Relaxed structures from a DFT study of an O vacancy in amorphous Ga-Zn oxide (Ga:Zn = 5:1)

They can include metastable forms and reference structures, such as a clean host or a free molecule. Learned potentials proposed many of the starting structures, and made any amorphous part.

A periodic cell (Ga60O101Zn12), relaxed in r2SCAN:
173
Lattice="12.803 0 0 0 12.803 0 0 0 12.803" pbc="T T T"
O 7.663 9.31 0.017
O 0.373 2.123 0.085
O 2.402 8.195 0.071
Zn 11.816 10.677 0.054
Ga 3.931 7.239 0.341
Ga 2.422 9.985 0.255
Ga 9.466 3.209 0.38
O 10.074 1.49 0.48
O 5.351 0.256 0.566
O 9.039 11.804 0.627
Ga 2.114 2.181 0.758
O 10.984 4.273 0.808
O 7.585 6.309 0.794
O 10.491 9.328 0.846
O 12.686 7.288 0.881
Ga 7.151 12.512 0.956
O 5.517 4.248 1.079
Ga 7.022 7.997 1.149
Ga 5.866 2.206 1.173
O 11.928 12.277 1.268
O 2.278 0.364 1.362
O 1.068 10.509 1.438
O 3.853 10.539 1.417
O 5.221 8.084 1.542
Zn 1.167 5.926 1.561
Ga 8.753 10.184 1.649
Ga 3.986 12.389 1.578
O 8.252 3.693 1.722
O 3.112 6.147 1.816
Ga 10.188 12.745 1.804
Ga 11.496 8.155 1.931
O 7.321 1.312 2.026
Ga 6.95 5.087 2.043
O 4.339 2.22 2.189
O 1.897 3.34 2.181
Zn 3.783 4.167 2.198
Ga 0.751 12.368 2.209
O 7.007 11.187 2.254
Ga 10.98 5.038 2.499
O 8.151 8.641 2.538
O 10.36 6.82 2.668
Ga 4.474 9.246 2.785
O 12.736 5.282 2.925
O 9.853 11.088 2.896
Ga 8.637 2.377 3.039
Ga 1.257 9.61 3.091
O 0.087 1.116 3.187
O 9.963 1.043 3.252
O 4.591 12.58 3.322
O 2.784 8.637 3.359
O 12.513 8.691 3.396
O 10.137 3.864 3.57
Ga 3.408 6.632 3.64
Ga 1.235 2.509 3.68
Ga 9.175 7.701 3.774
O 1.205 11.374 3.797
Ga 6.165 11.653 3.849
Ga 4.348 1.505 3.877
O 4.239 4.919 3.931
O 4.981 7.573 4.111
Ga 6.354 6.237 4.215
O 5.221 10.093 4.286
Ga 11.378 0.88 4.49
O 2.784 2.133 4.627
Ga 9.797 10.654 4.65
Ga 0.327 5.211 4.705
O 1.919 6.172 4.709
O 8.2 2.706 4.813
O 7.875 7.174 4.913
O 10.203 8.827 4.892
O 5.444 2.47 4.981
O 0.477 3.43 5.095
O 6.673 0.021 5.151
Ga 9.808 3.546 5.347
Zn 12.029 8.038 5.261
O 8.081 10.573 5.37
O 10.808 11.99 5.395
Ga 1.416 12.224 5.395
Ga 4.768 4.138 5.521
O 0.054 0.631 5.708
Ga 4.579 9.005 5.738
O 10.933 2.166 5.783
O 11.972 6.115 5.772
O 3.045 0.007 5.866
Ga 6.991 1.802 5.901
O 5.91 5.529 5.922
Zn 7.684 8.787 5.921
O 0.951 8.424 6.206
Ga 2.121 6.98 6.338
Ga 3.055 1.943 6.544
O 3.864 7.44 6.467
O 9.664 4.811 6.601
O 3.362 10.172 6.624
Ga 7.402 11.834 6.648
Ga 12.64 2.386 6.656
O 0.663 11.231 6.807
O 3.59 3.753 6.865
O 6.049 8.609 6.952
Ga 11.784 12.091 6.971
O 8.082 0.694 7.123
Ga 1.675 9.769 7.229
Ga 3.991 12.033 7.225
O 6.644 3.082 7.304
O 5.668 11.325 7.3
Ga 5.549 6.713 7.363
O 1.492 1.811 7.519
Ga 11.291 5.359 7.462
O 4.434 1.166 7.584
O 12.286 3.793 7.836
Zn 8.076 4.435 7.753
O 1.781 6.099 7.877
O 7.238 6.165 8.138
O 7.91 10.637 8.092
O 12.047 0.668 8.262
O 10.892 11.059 8.32
O 11.952 6.985 8.387
Zn 3.219 4.784 8.489
Ga 6.185 10.002 8.543
Ga 5.505 2.325 8.551
O 9.484 8.275 8.6
O 2.827 11.944 8.735
Ga 1.246 0.375 8.802
Ga 8.397 1.29 8.846
O 9.055 2.981 8.846
O 4.499 6.28 8.855
Ga 0.858 7.256 8.928
Ga 9.444 10.104 8.915
O 1.4 9.095 8.953
O 10.186 5.389 9.153
Ga 7.939 7.402 9.234
O 6.677 1.267 9.544
Zn 0.395 3.2 9.464
O 6.548 8.51 9.619
Ga 10.595 7.108 9.698
Ga 11.318 12.373 9.664
O 4.515 3.254 9.823
O 0.363 11.825 9.78
O 9.492 0.23 9.868
O 2.044 4.145 9.95
Ga 10.055 3.823 10.109
O 5.385 10.738 10.125
O 1.465 1.582 10.176
Ga 1.179 10.333 10.339
Ga 3.863 11.73 10.297
Ga 5.114 6.566 10.533
Ga 3.101 2.278 10.57
O 1.134 6.871 10.71
O 9.235 10.305 10.739
O 4.215 0.64 10.801
O 11.718 3.376 10.815
O 8.758 7.084 10.856
O 6.241 5.205 11.037
Ga 6.014 0.89 11.24
O 11.247 7.819 11.219
Ga 2.043 5.342 11.303
Zn 6.265 9.435 11.385
O 2.673 10.817 11.385
Ga 9.114 12.039 11.457
O 11.124 12.143 11.544
O 8.994 3.971 11.615
Zn 7.959 5.6 11.811
O 3.785 5.675 11.831
O 5.11 7.891 11.781
O 0.314 9.671 11.804
Ga 5.087 4.024 11.909
Zn 9.506 8.684 11.885
O 7.34 12.565 11.858
Ga 0.149 7.828 11.972
O 6.166 2.484 12.162
O 3.304 2.907 12.325
Zn 11.823 0.87 12.521
Ga 12.386 3.749 12.512
O 0.949 4.924 12.683

A periodic cell (Ga60O101Zn12), relaxed in HSE06:
173
Lattice="12.803 0 0 0 12.803 0 0 0 12.803" pbc="T T T"
O 7.662 9.299 0.013
Zn 11.803 10.684 0.048
O 0.375 2.125 0.076
O 2.418 8.205 0.074
Ga 3.933 7.241 0.338
Ga 2.44 9.986 0.27
Ga 9.471 3.215 0.388
O 10.07 1.495 0.491
O 5.354 0.245 0.587
O 9.039 11.803 0.63
Ga 2.108 2.172 0.755
O 10.995 4.265 0.816
O 7.573 6.303 0.792
O 12.684 7.296 0.868
O 10.493 9.329 0.852
Ga 7.153 12.507 0.963
O 5.519 4.228 1.076
Ga 7.027 7.993 1.149
Ga 5.865 2.185 1.175
O 11.929 12.277 1.274
O 2.282 0.362 1.368
O 1.081 10.516 1.439
O 3.858 10.54 1.433
Zn 1.167 5.935 1.548
O 5.225 8.1 1.52
Ga 8.76 10.184 1.648
Ga 3.987 12.385 1.595
O 8.258 3.684 1.728
O 3.115 6.149 1.814
Ga 10.187 12.74 1.807
Ga 11.501 8.156 1.927
O 7.328 1.309 2.022
Ga 6.948 5.073 2.034
O 4.353 2.211 2.202
O 1.906 3.32 2.181
Zn 3.788 4.157 2.198
Ga 0.755 12.364 2.211
O 7.012 11.191 2.264
Ga 10.99 5.039 2.501
O 8.16 8.639 2.526
O 10.369 6.821 2.664
Ga 4.476 9.222 2.797
O 12.743 5.289 2.925
O 9.844 11.094 2.899
Ga 8.639 2.367 3.037
Ga 1.263 9.615 3.089
O 9.977 1.048 3.247
O 0.098 1.107 3.198
O 4.589 12.579 3.337
O 2.782 8.64 3.359
O 12.521 8.694 3.384
O 10.135 3.878 3.569
Ga 3.414 6.619 3.636
Ga 1.247 2.498 3.681
Ga 9.182 7.703 3.762
O 1.204 11.375 3.8
Ga 6.157 11.65 3.85
Ga 4.354 1.505 3.886
O 4.225 4.903 3.936
O 4.982 7.559 4.075
Ga 6.355 6.238 4.207
O 5.221 10.083 4.294
Ga 11.383 0.88 4.492
O 2.788 2.116 4.634
Ga 0.342 5.215 4.702
O 1.926 6.183 4.713
Ga 9.802 10.656 4.651
O 8.21 2.693 4.81
O 7.877 7.177 4.891
O 10.209 8.83 4.871
O 5.449 2.464 4.991
O 6.684 0.01 5.149
O 0.493 3.435 5.084
Ga 9.812 3.545 5.338
Zn 12.035 8.037 5.253
O 8.105 10.568 5.4
O 10.815 11.991 5.395
Ga 1.41 12.227 5.396
Ga 4.771 4.133 5.521
O 0.053 0.633 5.711
O 10.949 2.177 5.769
O 11.982 6.112 5.767
Ga 4.579 9.043 5.769
O 3.035 0 5.881
Ga 6.999 1.8 5.902
O 5.899 5.537 5.913
Zn 7.678 8.78 5.91
O 0.952 8.44 6.211
Ga 2.129 7.01 6.328
O 3.874 7.459 6.444
Ga 3.053 1.94 6.549
Ga 12.653 2.398 6.64
O 9.673 4.799 6.601
Ga 7.401 11.835 6.65
O 3.353 10.18 6.652
O 0.655 11.236 6.805
O 3.598 3.745 6.865
O 6.053 8.615 6.95
Ga 11.782 12.095 6.974
O 8.073 0.696 7.127
Ga 1.662 9.782 7.241
Ga 3.985 12.041 7.24
O 6.648 3.075 7.308
O 5.661 11.325 7.297
Ga 5.552 6.722 7.354
O 1.487 1.805 7.513
Ga 11.296 5.356 7.455
O 4.43 1.166 7.587
O 12.298 3.798 7.823
Zn 8.082 4.438 7.757
O 1.79 6.14 7.87
O 7.237 6.176 8.131
O 7.906 10.671 8.114
O 12.048 0.659 8.27
O 10.888 11.064 8.321
O 11.947 6.982 8.385
Ga 5.506 2.321 8.549
Zn 3.2 4.797 8.469
O 9.477 8.287 8.6
Ga 6.19 10.031 8.558
O 2.825 11.958 8.748
Ga 1.237 0.379 8.805
Ga 8.397 1.291 8.847
O 4.506 6.276 8.843
O 9.047 2.983 8.868
Ga 0.849 7.268 8.926
Ga 9.438 10.114 8.916
O 1.383 9.107 8.958
O 10.195 5.385 9.148
Ga 7.929 7.417 9.223
O 6.677 1.265 9.542
Zn 0.4 3.209 9.462
O 6.561 8.539 9.607
Ga 10.581 7.107 9.682
Ga 11.314 12.37 9.665
O 4.517 3.23 9.832
O 0.361 11.827 9.786
O 9.488 0.229 9.868
O 2.043 4.166 9.939
Ga 10.056 3.83 10.116
O 5.369 10.739 10.133
O 1.479 1.592 10.163
Ga 3.849 11.724 10.308
Ga 1.166 10.335 10.352
Ga 5.085 6.525 10.536
Ga 3.115 2.256 10.577
O 1.119 6.881 10.708
O 9.248 10.312 10.739
O 4.221 0.624 10.818
O 11.721 3.388 10.814
O 8.742 7.077 10.836
O 6.222 5.183 11.044
Ga 6.022 0.883 11.234
O 11.221 7.804 11.211
Ga 2.031 5.352 11.294
Zn 6.247 9.412 11.383
O 2.66 10.813 11.393
Ga 9.113 12.041 11.456
O 11.118 12.154 11.543
O 9.008 3.982 11.627
Zn 7.944 5.6 11.802
O 3.771 5.669 11.828
O 5.106 7.863 11.762
O 0.286 9.665 11.796
Ga 5.081 4 11.915
Zn 9.491 8.681 11.874
O 7.342 12.566 11.867
Ga 0.115 7.829 11.957
O 6.158 2.465 12.168
O 3.303 2.893 12.326
Zn 11.812 0.875 12.539
Ga 12.389 3.75 12.509
O 0.946 4.926 12.674

A periodic cell (Ga60O101Zn12), relaxed in r2SCAN:
173
Lattice="12.803 0 0 0 12.803 0 0 0 12.803" pbc="T T T"
O 2.387 8.176 0.023
O 0.408 2.065 0.063
Zn 11.807 10.62 0.14
Ga 9.56 3.123 0.294
Ga 2.359 9.969 0.289
O 10.095 1.398 0.411
Ga 3.901 7.216 0.36
O 5.353 0.212 0.605
O 7.574 6.326 0.595
O 9.017 11.736 0.644
Ga 2.133 2.139 0.77
O 11.059 4.194 0.785
O 12.66 7.296 0.915
O 10.438 9.271 0.86
O 5.495 4.211 1.022
Ga 6.866 7.982 0.952
Ga 7.144 12.431 0.985
Ga 5.841 2.084 1.174
O 11.937 12.254 1.299
O 2.294 0.338 1.401
O 3.835 10.514 1.404
Zn 1.133 5.885 1.529
O 1.042 10.499 1.514
O 8.315 3.6 1.587
O 5.14 8.018 1.623
Ga 3.994 12.345 1.634
Ga 7.043 4.956 1.658
Ga 8.703 10.102 1.696
O 3.079 6.091 1.777
Ga 10.177 12.679 1.797
O 7.337 1.258 2.031
Ga 11.41 8.097 1.986
O 1.919 3.35 2.153
Zn 3.814 4.139 2.204
O 4.375 2.21 2.25
O 7 11.112 2.285
Ga 0.759 12.359 2.256
O 8.016 8.506 2.413
Ga 11.02 4.978 2.479
O 10.272 6.725 2.676
Ga 4.396 9.279 2.81
O 9.867 11.021 2.886
Ga 8.644 2.348 3.004
O 12.744 5.312 2.954
O 9.984 1.032 3.204
O 0.121 1.163 3.167
O 2.683 8.597 3.233
Ga 1.138 9.584 3.173
O 7.31 5.744 3.292
O 4.646 12.543 3.344
Ga 8.645 7.129 3.45
O 10.099 3.832 3.513
O 12.349 8.717 3.458
Ga 3.361 6.63 3.562
Ga 1.273 2.557 3.685
Ga 4.401 1.45 3.941
O 4.373 4.99 3.875
O 1.166 11.374 3.872
Ga 6.234 11.527 3.959
O 4.841 7.605 4.204
O 5.068 10.091 4.349
Ga 11.404 0.954 4.451
O 2.826 2.181 4.631
Ga 6.258 6.535 4.612
O 1.98 6.239 4.75
Ga 9.785 10.77 4.671
O 8.21 2.666 4.791
Ga 0.368 5.341 4.752
O 5.446 2.532 5.007
O 0.526 3.528 5.074
O 7.849 7.424 5.096
O 7.926 10.757 5.133
O 6.489 0.089 5.214
Ga 9.791 3.569 5.304
Zn 11.861 8.18 5.436
O 10.78 12.145 5.387
Ga 1.428 12.299 5.429
Ga 4.698 4.171 5.486
O 10.185 9.163 5.463
O 0.079 0.73 5.681
O 10.966 2.244 5.738
O 11.93 6.193 5.76
Ga 4.302 8.933 5.786
O 3.075 0.066 5.888
Ga 6.984 1.812 5.904
O 5.698 5.629 6.115
Zn 8.302 8.959 6.126
Ga 2.356 7.442 6.154
O 0.86 8.641 6.15
Ga 3.058 1.972 6.57
Ga 12.679 2.478 6.592
O 9.669 4.833 6.564
Ga 7.341 11.837 6.598
O 3.326 10.291 6.778
O 3.582 3.779 6.871
O 0.67 11.439 6.93
O 5.724 8.499 7.029
Ga 11.734 12.198 6.969
O 8.111 0.637 7.122
O 6.706 3.076 7.336
Ga 1.593 9.902 7.273
Ga 4.005 12.073 7.273
Ga 11.316 5.397 7.417
O 5.704 11.365 7.399
O 1.479 1.859 7.529
O 4.434 1.214 7.64
Ga 5.767 6.701 7.629
O 1.982 6.447 7.682
O 12.33 3.855 7.795
Zn 8.187 4.362 7.778
O 7.954 10.258 7.757
O 7.404 6.098 8.229
O 12.02 0.707 8.309
Zn 3.12 4.968 8.322
O 10.864 11.109 8.305
O 12.047 6.953 8.39
Ga 6.108 9.831 8.414
Ga 5.547 2.344 8.579
O 9.609 8.233 8.601
Ga 1.22 0.388 8.792
Ga 8.447 1.262 8.828
O 9.175 2.925 8.795
Ga 9.465 10.069 8.844
O 2.826 12.016 8.786
O 4.514 6.33 8.911
Ga 0.948 7.332 8.871
O 1.336 9.194 8.979
O 10.239 5.39 9.134
Ga 8.088 7.396 9.277
Zn 0.498 3.22 9.388
O 6.737 1.277 9.546
O 6.614 8.416 9.583
Ga 10.732 7.088 9.718
Ga 11.308 12.369 9.69
O 2.073 4.282 9.804
O 9.484 0.205 9.906
O 4.582 3.181 9.944
O 0.351 11.886 9.86
Ga 10.174 3.79 10.044
O 5.347 10.592 10.029
O 1.523 1.614 10.155
Ga 3.882 11.653 10.292
Ga 1.16 10.383 10.398
Ga 3.19 2.124 10.597
Ga 5.143 6.534 10.614
O 1.183 6.925 10.668
O 9.147 10.268 10.653
O 4.296 0.545 10.824
O 11.817 3.348 10.758
O 8.885 7.062 10.884
O 6.271 5.137 11
Ga 6.086 0.85 11.225
Ga 2.067 5.375 11.229
O 11.339 7.89 11.207
Zn 6.321 9.456 11.3
O 2.684 10.813 11.418
O 9.088 3.916 11.541
Ga 9.108 11.974 11.473
O 11.098 12.044 11.57
Zn 8.034 5.527 11.665
Ga 5.105 3.918 11.818
O 3.802 5.678 11.818
O 5.252 7.84 11.892
Zn 9.542 8.689 11.88
O 0.371 9.7 11.9
O 7.315 12.454 11.864
Ga 0.232 7.837 12.007
O 6.22 2.419 12.187
O 3.33 2.834 12.325
Zn 11.861 0.786 12.524
Ga 12.46 3.7 12.461
O 0.975 4.931 12.613
O 7.633 9.328 12.759

A periodic cell (Ga60O101Zn12), relaxed in HSE06:
173
Lattice="12.803 0 0 0 12.803 0 0 0 12.803" pbc="T T T"
O 2.392 8.187 0.031
O 0.409 2.072 0.058
Zn 11.795 10.631 0.133
Ga 9.559 3.131 0.303
Ga 2.373 9.973 0.297
O 10.092 1.407 0.421
Ga 3.897 7.22 0.357
O 5.362 0.201 0.625
O 7.554 6.321 0.599
O 9.023 11.736 0.645
Ga 2.125 2.134 0.773
O 11.062 4.19 0.793
O 12.651 7.302 0.905
O 10.436 9.273 0.863
O 5.5 4.192 1.026
Ga 6.873 7.986 0.959
Ga 7.153 12.429 0.99
Ga 5.847 2.068 1.181
O 11.94 12.258 1.301
O 2.299 0.339 1.408
O 3.834 10.522 1.415
Zn 1.133 5.9 1.521
O 1.052 10.508 1.508
O 8.314 3.597 1.597
O 5.141 8.041 1.598
Ga 3.998 12.348 1.649
Ga 7.039 4.949 1.66
Ga 8.714 10.107 1.698
O 3.082 6.099 1.78
Ga 10.181 12.682 1.797
O 7.35 1.257 2.026
Ga 11.409 8.098 1.982
O 1.933 3.332 2.16
Zn 3.821 4.13 2.21
O 4.395 2.201 2.265
O 7.017 11.118 2.292
Ga 0.764 12.359 2.255
O 8.029 8.507 2.401
Ga 11.023 4.979 2.481
O 10.273 6.726 2.673
Ga 4.392 9.271 2.81
O 9.87 11.031 2.888
Ga 8.65 2.342 3.008
O 12.744 5.314 2.951
O 10.001 1.04 3.199
O 0.133 1.158 3.175
O 2.682 8.605 3.233
Ga 1.141 9.591 3.163
O 7.301 5.753 3.286
Ga 8.64 7.122 3.431
O 12.356 8.721 3.443
O 4.651 12.543 3.356
O 10.091 3.846 3.514
Ga 3.365 6.622 3.565
Ga 1.289 2.547 3.69
O 4.35 4.978 3.887
O 1.166 11.377 3.868
Ga 4.413 1.449 3.952
Ga 6.235 11.524 3.96
O 4.848 7.596 4.175
O 5.074 10.083 4.343
Ga 11.414 0.956 4.452
O 2.834 2.162 4.64
Ga 6.265 6.548 4.615
Ga 0.373 5.342 4.745
O 1.974 6.253 4.744
Ga 9.793 10.787 4.672
O 8.22 2.655 4.793
O 5.453 2.532 5.018
O 0.544 3.531 5.066
O 7.859 7.43 5.077
O 7.939 10.768 5.137
O 6.5 0.087 5.211
Ga 9.796 3.566 5.3
Zn 11.867 8.182 5.43
O 10.786 12.158 5.392
Ga 1.426 12.298 5.427
Ga 4.704 4.17 5.491
O 10.2 9.184 5.46
O 0.085 0.732 5.681
O 10.986 2.256 5.723
O 11.937 6.188 5.758
Ga 4.296 8.945 5.786
O 3.068 0.057 5.899
Ga 6.991 1.811 5.908
O 5.697 5.638 6.107
Ga 2.347 7.46 6.137
Zn 8.322 8.969 6.105
O 0.858 8.652 6.158
Ga 3.06 1.967 6.576
Ga 12.694 2.485 6.581
O 9.679 4.818 6.567
Ga 7.34 11.838 6.599
O 3.326 10.291 6.798
O 3.585 3.775 6.869
O 0.665 11.435 6.919
O 5.71 8.497 7.029
Ga 11.738 12.198 6.972
O 8.101 0.636 7.13
O 6.708 3.066 7.344
Ga 1.591 9.909 7.279
Ga 4.001 12.072 7.28
Ga 11.323 5.39 7.415
O 5.704 11.368 7.398
O 1.479 1.851 7.524
O 4.433 1.212 7.641
Ga 5.766 6.705 7.628
O 1.998 6.49 7.682
O 12.34 3.853 7.785
Zn 8.19 4.362 7.783
O 7.956 10.262 7.752
O 7.4 6.103 8.226
O 12.024 0.698 8.312
Zn 3.101 4.981 8.303
O 10.86 11.114 8.305
O 12.05 6.944 8.392
Ga 6.106 9.833 8.403
Ga 5.545 2.336 8.581
O 9.609 8.239 8.605
Ga 1.217 0.392 8.796
Ga 8.444 1.265 8.832
O 9.164 2.927 8.821
Ga 9.461 10.074 8.841
O 2.826 12.028 8.794
O 4.522 6.315 8.907
Ga 0.945 7.344 8.87
O 1.323 9.205 8.981
O 10.248 5.386 9.134
Ga 8.086 7.4 9.267
Zn 0.501 3.23 9.392
O 6.736 1.275 9.55
O 6.628 8.431 9.562
Ga 10.727 7.086 9.706
Ga 11.304 12.367 9.686
O 2.05 4.325 9.789
O 9.481 0.202 9.901
O 0.349 11.889 9.86
O 4.574 3.15 9.956
O 5.331 10.578 10.019
O 1.539 1.623 10.146
Ga 10.171 3.797 10.056
Ga 3.874 11.632 10.293
Ga 1.146 10.385 10.404
Ga 3.208 2.077 10.617
Ga 5.112 6.492 10.619
O 9.162 10.276 10.648
O 1.171 6.945 10.671
O 4.307 0.512 10.842
O 11.813 3.357 10.763
O 8.867 7.054 10.871
O 6.249 5.114 11.014
Ga 6.095 0.841 11.225
Ga 2.05 5.391 11.224
O 11.314 7.872 11.205
Zn 6.296 9.421 11.287
O 2.67 10.806 11.42
Ga 9.11 11.973 11.469
O 9.094 3.928 11.555
O 11.094 12.06 11.565
Zn 8.014 5.528 11.663
Ga 5.096 3.89 11.827
O 3.78 5.671 11.824
O 5.229 7.819 11.865
Zn 9.523 8.685 11.871
O 0.344 9.698 11.89
O 7.325 12.459 11.873
Ga 0.2 7.844 11.998
O 6.211 2.4 12.195
O 3.334 2.81 12.331
Zn 11.851 0.796 12.537
Ga 12.457 3.704 12.463
O 0.968 4.934 12.609
O 7.624 9.318 12.747
